Relaxed structures: amorphous SiO2/HfO2 with an oxide layer of 50% Ba and 50% Cs

Each slab has the added oxide between SiO2 below and HfO2 above. Learned potentials melted, quenched and relaxed it. DFT then relaxed only its middle, for up to 12 steps.

A slab (Ba4Cs4Hf24O102Si24), relaxed in r2SCAN:
158
Lattice="10.5 0 0 0 10.5 0 0 0 30" pbc="T T F"
O 2.804 2.815 5.28
O 8.186 3.61 5.262
O 5.684 2.677 5.428
O 4.209 0.537 5.491
O 9.304 6.249 5.518
O 7.726 0.898 5.646
O 0.268 4.088 5.601
O 0.856 7.983 5.703
Si 4.201 2.12 5.854
Si 7.235 2.443 5.936
Si 9.264 4.665 5.935
O 8.827 8.846 5.945
O 6.186 9.282 5.924
O 3.549 8.567 6.011
Si 1.425 3.113 6.172
Si 9.853 7.605 6.255
Si 4.667 9.713 6.312
Si 7.643 9.903 6.337
O 0.707 1.694 6.566
Si 2.077 8.446 6.687
O 1.689 9.894 7.291
O 4.124 2.274 7.459
O 8.797 4.752 7.49
O 7.365 2.613 7.559
O 1.978 3.761 7.557
Si 0.971 0.713 7.849
O 2.145 7.383 7.919
O 10.065 7.369 7.881
O 4.688 10.034 7.901
O 7.71 10.076 7.948
Si 2.926 2.761 8.426
Si 7.881 3.848 8.476
O 10.11 0.345 8.612
O 1.993 1.491 8.856
Si 0.854 7.152 8.884
Si 8.713 10.294 9.178
O 6.618 4.367 9.347
O 0.366 5.687 9.356
Si 4.779 9.578 9.475
O 9.114 3.623 9.603
O 3.508 3.594 9.695
O 3.691 8.484 9.931
O 6.213 8.953 9.9
O 8.779 8.882 9.984
O 8.28 0.951 10.206
O 7.265 6.598 10.23
O 1.118 8.092 10.161
Si 10.322 4.507 10.276
O 4.616 0.43 10.366
O 2.683 6.073 10.536
O 1.192 3.702 10.637
Si 7.44 8.15 10.566
Si 6.55 5.231 10.748
Si 2.654 4.458 10.802
Si 2.583 7.697 10.855
O 5.132 5.395 11.503
Si 8.009 1.459 11.708
O 6.446 1.853 11.732
Cs 1.268 0.571 11.804
Si 5.154 0.863 11.839
O 9.865 5.041 11.751
O 7.372 4.579 11.94
O 8.994 2.608 12.248
O 7.536 8.24 12.189
O 2.552 8.179 12.347
O 3.062 4.232 12.354
Si 8.752 4.207 12.636
O 5.773 10.032 12.629
O 8.304 0.229 12.748
O 4.002 1.416 12.751
Si 4.494 4.848 12.983
Si 7.257 9.527 13.154
O 5.249 3.674 13.765
O 4.191 6.03 14.007
O 8.909 4.442 14.176
Ba 4.159 8.521 14.161
Cs 10.242 7.696 14.481
O 0.768 1.191 14.566
Hf 4.499 2.003 14.736
Ba 0.831 3.808 14.704
O 7.331 9.226 14.688
O 3.583 0.213 15.2
O 2.995 2.812 15.577
Ba 8.873 0.989 15.737
Hf 1.896 0.868 16.137
O 5.941 1.925 16.129
Cs 7.098 5.378 16.346
Ba 3.294 5.476 16.542
O 0.706 5.836 16.521
O 0.724 9.755 16.618
O 0.574 2.241 16.962
Cs 5.78 9.321 17.286
O 3.641 1.051 17.931
O 3.955 7.426 17.883
Hf 5.461 2.299 18.082
O 4.352 3.967 18.19
O 9.312 7.609 18.159
O 9.178 0.486 18.29
Hf 0.264 6.01 18.415
O 7.142 3.35 18.466
O 9.843 4.136 18.543
Hf 0.065 9.312 18.481
Hf 0.147 2.178 18.882
O 2.078 5.456 19.015
O 1.29 7.85 19.072
O 1.198 0.318 19.216
O 6.322 0.919 19.163
O 7.166 5.89 19.472
Hf 3.217 7.472 19.641
Hf 3.08 0.735 19.805
O 1.818 2.679 19.787
Hf 8.247 4.238 19.824
O 7.021 9.049 19.797
Hf 7.966 0.31 19.948
Hf 3.307 4.113 19.885
Hf 8.18 7.497 19.923
O 3.835 9.368 20.208
O 4.346 2.324 20.343
O 9.176 2.263 20.349
O 4.225 5.861 20.434
O 9.615 5.907 20.369
O 9.532 9.299 20.358
O 3.018 0.589 22.015
O 8.269 0.583 22.016
O 3.014 4.078 22.012
O 8.265 4.086 22.015
O 3.02 7.584 22.011
O 8.268 7.583 22.017
O 0.295 0.583 22.213
O 5.548 0.584 22.206
O 0.293 4.084 22.211
O 5.543 4.081 22.209
O 0.296 7.582 22.205
O 5.546 7.584 22.212
Hf 4.429 2.332 22.499
Hf 9.681 2.333 22.499
Hf 4.432 5.832 22.495
Hf 9.679 5.833 22.5
Hf 4.433 9.334 22.497
Hf 9.681 9.332 22.5
Hf 1.767 0.583 23.601
Hf 7.016 0.583 23.599
Hf 1.767 4.082 23.599
Hf 7.014 4.082 23.599
Hf 1.768 7.581 23.594
Hf 7.018 7.582 23.602
O 0.619 2.333 24.027
O 3.06 2.334 23.975
O 5.867 2.332 24.025
O 8.309 2.335 23.97
O 0.62 5.835 24.024
O 3.062 5.832 23.965
O 5.869 5.832 24.024
O 8.311 5.834 23.974
O 0.621 9.33 24.025
O 3.062 9.335 23.967
O 5.87 9.336 24.027
O 8.312 9.333 23.973

A slab (Ba4Cs4Hf24O102Si24), relaxed in r2SCAN:
158
Lattice="10.5 0 0 0 10.5 0 0 0 30" pbc="T T F"
O 7.322 1.73 5.208
O 6.641 9.567 5.288
O 9.236 10.458 5.317
O 0.609 8.67 5.433
O 7.77 4.581 5.526
O 7.495 7.1 5.474
O 1.306 0.767 5.677
O 10.034 6.24 5.74
Si 7.697 0.242 5.761
O 2.22 6.694 5.934
O 4.83 7.526 5.876
Si 6.352 8.117 6.02
Si 0.179 10.134 5.972
O 3.028 2.708 6.147
Si 7.357 3.101 6.115
Si 8.454 5.959 6.116
O 4.219 4.967 6.236
Si 0.727 7.261 6.234
Si 3.73 6.478 6.5
O 5.844 3.1 6.732
Si 1.938 1.7 6.849
Si 4.263 3.494 6.903
O 8.655 2.882 7.043
O 7.672 0.173 7.395
O 0.671 2.4 7.65
O 6.643 8.289 7.603
O 0.143 10.117 7.602
O 8.443 6.073 7.75
O 0.541 7.594 7.834
O 2.887 0.908 7.935
O 3.634 6.554 8.098
Si 9.725 2.888 8.231
Si 7.491 9.409 8.404
O 3.903 3.24 8.495
Si 0.024 8.908 8.682
O 10.012 4.357 8.866
O 8.923 8.849 9.004
Si 3.463 1.798 9.184
Si 9.229 5.745 9.202
O 9.014 2.152 9.51
Si 3.725 6.624 9.678
O 6.556 9.641 9.684
O 6.728 3.685 9.842
O 4.707 1.022 9.859
O 0.985 9.252 9.893
O 5.197 6.031 10.062
O 2.26 1.96 10.232
O 7.93 5.902 10.191
O 10.386 6.475 10.156
O 3.519 8.175 10.156
O 2.541 5.801 10.428
Si 7.795 2.6 10.493
Si 6.51 5.185 10.49
Si 5.858 0.224 10.664
O 7.085 1.242 10.907
Si 2.231 8.881 10.885
Si 1.138 6.222 11.247
O 2.695 10.216 11.595
Si 2.108 1.269 11.725
O 1.566 7.74 11.838
O 8.22 3.284 11.916
O 5.497 10.032 12.049
O 6.288 5.054 12.109
O 0.674 1.225 12.347
Cs 9.061 9.78 12.285
O 3.252 2.109 12.533
O 0.948 5.35 12.531
O 5.889 2.632 13.016
Si 7.022 3.805 12.954
Ba 3.925 6.117 13.466
Si 4.408 2.232 13.652
Si 5.356 9.8 13.708
O 4.425 8.51 13.986
Cs 10.446 3.201 14.071
O 4.627 0.724 14.268
O 7.596 4.288 14.328
O 6.81 9.694 14.379
O 4.02 3.445 14.624
Cs 9.538 6.675 14.916
Cs 2.316 10.128 16.139
Ba 6.265 3.227 16.343
Ba 2.489 3.922 16.828
Ba 7.232 9.059 16.799
O 10.473 4.988 16.903
O 9.7 8.839 16.885
O 4.795 5.198 16.969
O 4.154 1.986 17.305
O 8.692 6.824 18.593
O 8.598 0.171 18.688
O 8.707 3.339 18.709
Hf 9.974 5.205 18.73
O 0.783 3.196 18.826
O 0.738 7.041 18.82
O 6.053 7.194 18.825
Hf 9.95 8.697 18.791
O 5.925 3.402 18.914
Hf 4.919 5.349 18.895
O 3.451 10.178 18.857
O 5.953 10.312 18.852
O 0.682 10.491 18.861
Hf 4.685 1.494 19.082
O 3.54 6.899 19.217
Hf 9.858 1.677 19.27
O 3.303 4.265 19.361
Hf 4.638 8.64 19.52
Hf 7.483 6.904 20.32
O 8.485 8.709 20.327
O 3.169 1.7 20.39
Hf 1.944 3.364 20.434
Hf 7.369 3.473 20.366
Hf 1.917 7.081 20.427
Hf 2.038 10.417 20.386
Hf 7.369 10.477 20.383
O 8.549 5.161 20.509
O 8.514 1.721 20.746
O 5.992 1.637 20.826
O 0.951 5.216 20.779
O 5.998 5.271 20.782
O 0.705 8.722 20.821
O 0.683 1.64 20.903
O 3.205 8.732 20.904
O 6.02 8.741 20.942
O 1.906 3.45 22.534
O 7.154 3.455 22.527
O 1.908 6.956 22.533
O 7.156 6.951 22.525
O 1.907 10.452 22.537
O 7.157 10.452 22.527
O 4.625 3.453 22.719
O 9.88 3.454 22.727
O 4.63 6.953 22.727
O 9.878 6.956 22.721
O 4.629 10.456 22.72
O 9.882 10.453 22.727
Hf 0.497 1.704 23.018
Hf 5.745 1.705 23.006
Hf 0.493 5.206 23.012
Hf 5.742 5.202 23.008
Hf 0.497 8.703 23.017
Hf 5.745 8.705 23.006
Hf 3.159 3.451 24.116
Hf 8.406 3.453 24.113
Hf 3.159 6.953 24.117
Hf 8.406 6.953 24.112
Hf 3.163 10.453 24.118
Hf 8.409 10.452 24.113
O 1.865 1.704 24.494
O 4.308 1.703 24.535
O 7.113 1.706 24.48
O 9.554 1.703 24.539
O 1.861 5.207 24.485
O 4.303 5.199 24.537
O 7.109 5.204 24.484
O 9.551 5.206 24.536
O 1.867 8.702 24.492
O 4.309 8.706 24.536
O 7.113 8.704 24.481
O 9.555 8.701 24.54

A slab (Ba4Cs4Hf24O102Si24), relaxed in r2SCAN:
158
Lattice="10.5 0 0 0 10.5 0 0 0 30" pbc="T T F"
O 2.17 0.05 5.21
O 4.675 0.869 5.236
O 9.89 1.242 5.17
O 7.197 1.579 5.413
O 4.207 8.718 5.572
O 5.341 3.475 5.691
Si 3.661 10.243 5.84
Si 0.76 0.581 5.863
O 4.379 6.017 5.95
Si 5.706 1.906 5.955
O 2.787 3.875 6.052
Si 8.631 1.666 6.163
Si 4.265 4.461 6.405
Si 4.683 7.5 6.562
O 0.191 9.733 6.57
O 0.354 4.46 6.721
O 1.183 1.843 6.788
O 8.65 3.185 6.752
O 6.298 7.531 6.824
Si 1.56 3.396 7
O 8.454 5.859 7.127
O 8.646 0.603 7.405
Si 9.352 4.511 7.356
O 3.704 10.429 7.466
O 5.608 1.663 7.573
Si 7.62 7.162 7.711
O 8.622 8.437 7.708
Si 9.533 9.768 7.712
O 3.813 7.754 7.918
O 4.452 4.374 8.029
Si 4.726 0.668 8.496
O 2.054 3.38 8.545
O 2.491 5.804 8.934
O 9.582 4.357 8.952
Si 3.199 4.375 9.105
O 10.241 10.054 9.144
O 6.995 6.934 9.207
Si 3.154 7.22 9.298
O 5.8 10.326 9.377
O 3.757 1.397 9.55
Cs 7.728 2.19 9.625
O 1.966 7.959 10.077
O 4.466 7.12 10.217
Si 9.53 4.966 10.464
O 10.261 6.387 10.476
Si 6.032 7.172 10.508
O 3.634 4.194 10.613
O 7.902 4.879 10.594
Si 0.158 10.196 10.731
O 1.657 0.399 10.918
Si 3.209 0.869 10.999
Si 5.838 10.06 11.02
O 6.42 8.582 11.182
Si 0.88 7.379 11.252
O 9.515 0.603 11.43
O 0.065 8.783 11.462
O 4.268 10.189 11.458
O 5.858 3.52 11.692
O 9.98 3.957 11.656
O 6.873 0.508 11.802
O 6.156 6.168 11.768
Si 6.898 4.754 11.851
O 3.51 2.076 12.016
Si 4.2 3.586 12.025
Si 8.358 0.636 12.634
O 1.439 6.756 12.557
O 8.402 2.233 13
Si 9.198 3.656 13.102
O 7.844 4.658 13.161
O 4.022 4.257 13.416
O 8.479 10.185 13.852
O 10.133 3.809 14.341
Cs 6.83 7.697 14.319
Cs 1.758 1.765 14.419
Ba 0.865 6.04 15.085
Ba 5.878 3.528 15.225
O 9.144 6.822 15.454
O 3.986 2.094 16.225
Cs 4.031 9.691 16.346
Ba 9.013 9.771 16.634
O 0.724 1.062 16.826
Ba 9.144 2.898 16.807
O 7.325 4.851 16.96
O 4.646 4.432 17.246
O 7.112 7.964 17.17
Hf 8.691 6.445 17.331
O 7.249 1.171 17.358
Si 3.921 3.011 17.528
O 10.307 5.075 17.569
O 10.184 7.736 17.865
O 2.459 3.117 18.263
Hf 1.194 1.061 18.716
O 2.37 9.757 18.696
O 4.935 2.49 18.754
Hf 6.227 4.81 18.761
O 4.864 6.561 18.843
O 5.138 9.902 18.848
O 10.443 2.727 18.937
O 10.316 10.12 18.89
O 1.933 6.42 19.016
Hf 6.341 8.021 19.058
Hf 6.524 0.973 19.168
Hf 1.033 4.581 19.163
O 7.497 6.338 19.208
O 7.571 3.397 19.345
Hf 1.038 8.267 19.26
O 7.625 9.538 19.431
O 2.687 1.24 20.265
Hf 3.634 6.404 20.434
Hf 3.785 9.903 20.394
Hf 3.848 2.869 20.54
Hf 9.144 2.873 20.505
O 2.647 4.52 20.537
Hf 9.2 10.053 20.55
O 7.94 1.205 20.586
O 5.205 4.606 20.701
O 2.675 8.194 20.679
O 10.371 4.549 20.782
O 5.172 1.148 20.927
O 10.447 1.189 20.942
O 5.231 8.188 20.889
O 10.389 8.366 20.871
O 4.011 2.919 22.568
O 9.262 2.912 22.564
O 4.004 6.428 22.572
O 9.256 6.422 22.565
O 4.002 9.925 22.569
O 9.252 9.923 22.562
O 1.289 2.92 22.756
O 6.539 2.921 22.756
O 1.282 6.422 22.763
O 6.531 6.423 22.766
O 1.28 9.923 22.763
O 6.53 9.921 22.764
Hf 0.168 1.172 23.048
Hf 0.173 4.668 23.047
Hf 0.167 8.173 23.049
Hf 5.417 1.172 23.051
Hf 5.422 4.67 23.052
Hf 5.415 8.174 23.057
Hf 8.006 2.917 24.147
Hf 8.006 6.42 24.149
Hf 8.003 9.921 24.149
Hf 2.755 2.92 24.15
Hf 2.753 6.422 24.154
Hf 2.751 9.923 24.153
O 4.046 1.173 24.526
O 9.296 1.167 24.522
O 4.05 4.671 24.521
O 9.3 4.666 24.515
O 4.044 8.178 24.529
O 9.296 8.172 24.52
O 1.603 1.175 24.578
O 6.856 1.173 24.577
O 1.609 4.67 24.576
O 6.861 4.668 24.577
O 1.604 8.173 24.576
O 6.856 8.171 24.579

A slab (Ba4Cs4Hf24O102Si24), relaxed in r2SCAN:
158
Lattice="10.5 0 0 0 10.5 0 0 0 30" pbc="T T F"
O 2.688 8.373 5.22
O 8.114 7.74 5.317
O 5.634 8.903 5.259
O 0.233 7.231 5.541
O 8.917 5.226 5.552
O 9.83 2.774 5.764
O 2.514 5.866 5.889
Si 4.132 8.754 5.921
O 1.936 1.716 6.04
O 7.098 3.295 5.968
Si 9.237 6.753 5.979
Si 1.753 7.309 6.067
Si 7.04 8.724 6.063
O 4.581 2.198 6.229
O 4.945 4.82 6.21
Si 8.638 3.799 6.265
O 7.721 10.191 6.282
O 3.812 10.216 6.529
O 10.269 0.332 6.636
Si 0.407 1.832 6.591
Si 5.612 3.394 6.633
Si 3.354 1.25 6.741
Si 3.883 5.871 6.785
O 4.424 7.41 6.809
Si 8.854 0.055 7.395
O 9.16 6.843 7.602
O 6.888 8.104 7.585
O 1.863 7.658 7.686
O 8.757 3.938 7.892
O 0.353 2.418 8.13
O 8.46 1.379 8.245
O 5.71 3.415 8.237
O 3.043 1.366 8.309
O 3.432 5.638 8.339
O 9.001 9.326 8.439
Si 8.254 7.881 8.457
Si 9.342 2.672 8.723
Si 2.546 6.866 8.964
O 3.577 8.043 9.383
Si 5.574 3.858 9.798
O 7.606 7.294 9.831
Si 3.372 1.452 9.904
O 5.398 5.528 9.897
O 1.482 6.654 10.135
O 9.705 2.493 10.31
O 4.428 2.719 10.264
O 3.903 10.453 10.428
O 1.942 1.802 10.515
Si 6.246 6.766 10.608
O 6.888 3.712 10.759
Si 3.879 8.826 10.75
Cs 7.026 0.587 10.902
O 5.371 8.104 11.075
Si 0.628 2.418 11.223
Si 1.25 7.503 11.549
O 0.059 8.583 11.544
O 0.947 3.959 11.565
O 9.052 4.993 11.769
O 2.736 8.258 11.79
O 6.718 6.083 11.999
Si 7.504 4.601 12.101
O 0.445 1.51 12.538
Si 10.499 4.889 12.567
O 0.912 6.292 12.583
O 8.741 10.259 12.882
O 5.365 0.117 13.018
Si 9.833 9.091 13.025
Cs 3.57 4.875 13.053
O 7.152 3.86 13.442
O 2.838 0.685 13.511
O 9.178 7.82 13.727
Ba 6.727 8.493 13.733
Si 1.239 0.715 13.793
O 0.695 9.674 13.793
O 10.34 4.21 13.965
Si 4.322 0.434 14.182
Ba 8.886 2.066 14.55
O 4.939 6.664 15.125
O 0.851 1.419 15.163
O 4.673 1.722 15.175
O 4.461 9.749 15.351
Ba 5.752 4.119 15.892
Cs 9.954 6.181 15.965
O 6.748 9.222 16.537
Hf 5.595 0.47 16.705
O 7.036 1.891 16.658
Hf 5.482 7.534 16.747
Cs 1.805 9.336 16.847
O 6.923 6.219 16.913
Ba 2.14 2.349 17.363
O 4.065 0.694 17.942
O 3.956 7.162 18.039
O 3.764 4.266 18.116
O 0.965 4.375 18.09
O 9.055 0.524 18.232
O 1.129 7.199 18.2
O 6.411 3.977 18.355
O 8.834 4.006 18.389
O 8.93 7.513 18.367
Hf 7.913 9.282 18.494
O 6.457 0.275 18.715
Hf 7.583 2.272 18.706
Hf 2.304 5.709 18.697
Hf 7.591 5.711 18.796
O 6.358 8.007 18.859
O 0.792 2.149 19.575
O 0.741 9.364 19.73
Hf 4.907 3.997 19.803
Hf 10.332 3.977 19.791
Hf 10.414 7.488 19.813
Hf 10.219 0.526 19.94
Hf 4.744 0.708 19.893
Hf 4.8 7.454 19.931
O 6.101 2.289 20.088
O 6.076 5.754 20.09
O 3.607 2.317 20.318
O 0.969 5.704 20.263
O 3.584 5.781 20.347
O 8.931 5.79 20.334
O 4 9.302 20.306
O 8.677 9.358 20.346
O 8.843 2.262 20.353
O 4.802 0.534 22.008
O 10.051 0.536 22.007
O 4.797 4.044 22.005
O 10.048 4.036 22.008
O 4.803 7.536 22.005
O 10.052 7.539 22.005
O 2.275 0.538 22.203
O 7.525 0.536 22.199
O 2.272 4.037 22.203
O 7.522 4.038 22.201
O 2.278 7.539 22.197
O 7.527 7.539 22.204
Hf 3.388 2.288 22.492
Hf 8.639 2.288 22.491
Hf 3.391 5.788 22.489
Hf 8.639 5.788 22.491
Hf 3.394 9.289 22.491
Hf 8.644 9.288 22.492
Hf 0.806 0.535 23.591
Hf 6.059 0.536 23.589
Hf 0.802 4.036 23.591
Hf 6.051 4.038 23.589
Hf 0.809 7.537 23.587
Hf 6.056 7.537 23.591
O 1.952 2.286 24.018
O 4.762 2.293 23.96
O 7.202 2.286 24.014
O 10.011 2.288 23.964
O 1.952 5.788 24.012
O 4.759 5.791 23.966
O 7.201 5.786 24.015
O 10.012 5.79 23.962
O 1.959 9.286 24.014
O 4.767 9.287 23.965
O 7.208 9.289 24.017
O 10.018 9.289 23.965

A slab (Ba4Cs4Hf24O102Si24), relaxed in r2SCAN:
158
Lattice="10.5 0 0 0 10.5 0 0 0 30" pbc="T T F"
O 8.064 9.692 5.083
O 6.904 7.275 5.325
O 8.141 2.042 5.524
O 1.685 6.778 5.594
O 9.667 7.594 5.599
O 1.143 9.414 5.588
O 4.306 6.373 5.721
Si 8.178 8.204 5.788
O 1.596 1.596 5.902
O 2.412 4.269 5.962
Si 8.206 0.493 6.078
Si 0.683 7.931 6.122
Si 2.838 5.842 6.248
O 10.346 3.455 6.277
Si 5.647 7.048 6.377
Si 0.858 0.258 6.47
Si 1.409 3.101 6.535
O 9.749 0.4 6.592
Si 8.802 3.103 6.601
O 8.108 4.556 6.776
O 5.395 8.51 7.106
O 6.993 0.261 7.173
O 7.948 8.412 7.409
O 6.148 6.028 7.525
O 2.857 6.079 7.842
O 0.767 7.976 7.753
Si 6.639 9.309 7.841
O 8.52 2.298 7.998
O 1.36 10.481 7.993
O 1.627 2.932 8.122
Si 7.375 5.182 8.093
Si 0.899 9.18 8.843
O 6.852 3.969 9.027
O 8.328 6.042 9.091
O 6.132 9.591 9.343
Si 7.708 2.618 9.357
Si 3.295 5.797 9.386
O 9.912 9.398 9.47
O 3.275 4.183 9.646
Si 1.915 3.267 9.654
O 6.591 1.588 9.8
O 4.691 6.556 9.799
O 0.571 4.047 10.129
O 1.879 8.923 10.098
O 4.112 0.713 10.185
Si 5.671 0.366 10.273
O 2.241 6.304 10.515
O 2.009 1.988 10.607
O 8.78 2.718 10.58
Si 8.252 6.128 10.711
Si 9.372 9.062 10.941
Si 9.929 3.699 11.207
O 8.907 7.523 11.161
O 6.744 5.857 11.272
Si 5.378 6.752 11.279
O 8.075 9.895 11.283
Si 3.189 1.244 11.465
O 9.136 5.07 11.509
O 5.922 8.184 11.748
Si 1.69 9.116 11.709
O 5.864 0.178 11.88
O 0.085 9.302 12.01
Si 2.586 6.3 12.112
O 2.498 10.41 12.181
O 4.227 6.199 12.305
Si 6.84 9.449 12.324
O 3.84 2.09 12.612
O 0.016 3.2 12.613
O 2.126 7.807 12.569
O 1.856 5.136 12.905
Cs 6.448 2.967 13.024
Si 0.75 4.193 13.761
O 7.412 9.346 13.761
Ba 9.414 7.557 14.241
O 10.185 5.176 14.419
O 1.462 3.284 14.855
Ba 3.153 1.457 15.19
Cs 9.142 0.874 15.465
O 7.567 7.404 15.913
Cs 5.648 5.257 16.173
O 5.49 2.074 16.335
O 1.735 10.137 16.409
O 10.463 7.615 16.717
Ba 0.752 4.973 16.939
Cs 4.808 8.831 17.258
Hf 8.543 7.41 17.53
O 3.151 4.959 17.575
Hf 0.714 9.295 17.794
O 8.219 2.036 17.872
O 8.592 5.425 17.907
O 9.128 9.378 18.049
Hf 6.251 2.11 18.079
O 0.382 0.576 18.903
O 5.614 0.526 19.062
O 5.506 3.739 19.091
O 7.264 7.867 19.117
O 4.784 6.761 19.248
O 10.474 3.777 19.273
Hf 3.762 5.017 19.37
O 1.729 8.52 19.369
Hf 9.475 1.872 19.504
O 9.815 7.142 19.572
Hf 8.944 5.157 19.827
Hf 8.788 9.066 20.091
O 2.826 3.188 20.222
O 8.172 0.515 20.305
O 8.053 3.315 20.302
O 2.105 5.724 20.358
Ba 2.323 0.424 20.746
Hf 6.01 7.278 20.74
Hf 0.908 7.297 20.795
O 7.35 5.703 20.867
Hf 6.216 0.128 20.971
Hf 1.177 3.849 20.965
Hf 6.27 3.849 21.026
O 0.058 2.132 21.33
O 4.856 9.111 21.332
O 5.4 1.989 21.449
O 4.937 5.393 21.421
O 10.302 5.48 21.432
O 7.33 8.88 21.366
O 10.34 8.972 21.413
O 1.055 0.266 23.074
O 6.304 0.272 23.081
O 1.055 3.773 23.075
O 6.311 3.769 23.083
O 1.06 7.268 23.074
O 6.31 7.263 23.079
O 3.779 0.272 23.276
O 9.025 0.269 23.266
O 3.78 3.769 23.268
O 9.031 3.773 23.279
O 3.783 7.269 23.276
O 9.032 7.272 23.271
Hf 4.896 2.021 23.566
Hf 10.141 2.019 23.555
Hf 4.897 5.518 23.562
Hf 10.146 5.523 23.56
Hf 4.893 9.02 23.562
Hf 10.145 9.023 23.556
Hf 2.304 0.269 24.661
Hf 7.559 0.268 24.663
Hf 2.307 3.768 24.659
Hf 7.559 3.77 24.669
Hf 2.307 7.268 24.662
Hf 7.561 7.269 24.664
O 1.008 2.019 25.027
O 6.261 2.023 25.042
O 1.01 5.524 25.037
O 6.262 5.519 25.041
O 1.012 9.021 25.031
O 6.264 9.019 25.033
O 3.45 2.023 25.087
O 8.703 2.015 25.082
O 3.452 5.515 25.082
O 8.705 5.524 25.087
O 3.453 9.018 25.087
O 8.706 9.022 25.084

A slab (Ba4Cs4Hf24O102Si24), relaxed in r2SCAN:
158
Lattice="10.5 0 0 0 10.5 0 0 0 30" pbc="T T F"
O 3.106 8.949 5.101
O 0.48 10.253 5.13
O 5.95 8.423 5.253
O 4.925 0.256 5.582
O 8.492 9.428 5.689
O 8.967 1.576 5.831
Si 4.584 9.181 5.779
Si 1.683 9.349 5.825
O 7.892 6.78 5.928
Si 9.61 0.079 6.009
Si 7.364 8.308 6.097
O 0.907 7.991 6.218
O 6.48 2.259 6.345
O 8.209 4.13 6.521
O 10.202 5.732 6.64
Si 5.309 1.259 6.786
Si 8.014 2.541 6.753
Si 8.597 5.654 6.872
O 2.145 10.183 7.136
O 3.987 2.076 7.155
Si 0.682 6.831 7.296
O 4.511 8.769 7.373
O 10.131 0.107 7.566
O 2.105 6.207 7.668
O 7.072 8.589 7.68
O 5.833 0.377 8.049
Si 1.116 0.447 8.13
O 1.533 2.036 8.115
O 8.243 2.182 8.325
Si 5.747 9.278 8.319
Si 3.064 2.583 8.353
O 3.358 4.165 8.42
O 8.265 6.064 8.421
O 0.012 7.313 8.701
Si 2.675 5.5 8.988
Si 9.341 6.566 9.534
O 1.209 10.309 9.596
O 3.831 6.343 9.659
O 3.545 2.004 9.796
Si 8.681 2.156 9.878
O 5.527 9.019 9.886
O 1.505 4.988 9.979
O 10.071 2.88 10.232
O 8.775 0.592 10.4
O 9.653 5.306 10.441
O 8.681 7.74 10.454
O 7.534 2.798 10.917
Si 0.426 4.171 10.889
Ba 5.218 5.141 11.055
Si 1.519 9.928 11.119
Si 2.912 2.008 11.297
O 1.857 8.369 11.318
O 1.714 3.031 11.512
Si 5.491 9.086 11.49
O 2.662 0.436 11.671
Si 9.217 0.198 11.908
O 5.803 0.097 12.01
O 6.544 7.896 11.979
Si 8.176 7.884 11.961
O 0.266 10.355 12.056
O 4.184 2.338 12.291
O 4.19 8.638 12.276
O 3.301 6.153 12.383
Si 2.866 7.693 12.449
Si 7.762 2.67 12.538
O 0.133 4.628 12.501
O 8.506 9.372 12.539
O 8.873 1.502 12.848
O 8.684 6.673 12.895
Si 5.155 1.216 13.046
O 8.123 4.121 13.141
O 6.439 2.226 13.344
Si 9.352 5.21 13.343
O 2.241 7.949 13.912
O 4.567 0.636 14.393
Ba 2.056 5.306 14.405
O 9.836 5.372 14.84
Cs 5.916 8.006 15.148
Ba 2.479 9.811 15.476
Cs 8.662 0.791 16.047
Cs 5.487 3.134 16.053
O 4.122 5.681 16.123
O 1.508 6.613 16.613
Ba 9.559 7.09 16.79
O 0.509 9.498 17.119
Hf 3.195 6.68 17.434
O 3.957 8.583 17.45
O 7.707 8.825 17.434
O 8.04 3.245 17.46
Cs 0.51 3.692 17.672
O 2.783 2.704 18.985
O 2.89 5.449 19.026
O 9.019 5.409 18.982
Hf 0.639 9.559 19.028
O 2.429 0.145 19.061
O 9.37 0.277 19.068
O 5.748 2.641 19.107
Hf 7.512 3.95 19.103
O 5.837 5.255 19.093
O 5.881 10.258 19.221
Hf 7.826 9.348 19.25
Hf 4 9.37 19.333
O 2.063 8.09 19.504
O 9.723 8.153 19.532
Hf 4.204 3.839 19.629
O 4.388 7.716 20.408
O 7.397 7.716 20.376
O 7.853 2.531 20.515
Hf 2.356 1.527 20.614
O 0.574 2.532 20.562
Hf 9.253 6.484 20.588
Hf 5.92 1.284 20.657
Hf 5.928 6.448 20.728
Hf 2.484 6.538 20.671
Hf 9.497 1.391 20.767
O 4.127 0.034 21.11
O 4.168 2.55 21.145
O 0.648 5.788 21.052
O 0.664 10.492 21.114
O 7.641 0.054 21.168
O 4.136 5.267 21.219
O 7.62 5.262 21.198
O 2.394 1.224 22.809
O 5.895 1.223 22.812
O 9.395 1.225 22.812
O 2.396 6.476 22.818
O 5.895 6.471 22.815
O 9.399 6.476 22.815
O 2.399 3.948 23.007
O 5.897 3.945 23.009
O 9.398 3.948 23.012
O 2.398 9.197 23.01
O 5.899 9.195 23.007
O 9.397 9.197 23.009
Hf 0.648 5.063 23.3
Hf 4.148 5.062 23.297
Hf 7.648 5.06 23.297
Hf 0.647 10.311 23.293
Hf 4.149 10.309 23.292
Hf 7.649 10.311 23.295
Hf 2.398 2.473 24.395
Hf 5.897 2.473 24.398
Hf 9.398 2.473 24.398
Hf 2.397 7.725 24.402
Hf 5.897 7.724 24.399
Hf 9.397 7.725 24.399
O 0.647 1.178 24.765
O 4.147 1.177 24.763
O 7.648 1.177 24.769
O 0.65 3.619 24.822
O 4.147 3.619 24.823
O 7.646 3.619 24.824
O 0.646 6.43 24.773
O 4.149 6.428 24.771
O 7.648 6.428 24.768
O 0.647 8.872 24.822
O 4.149 8.87 24.823
O 7.646 8.87 24.823
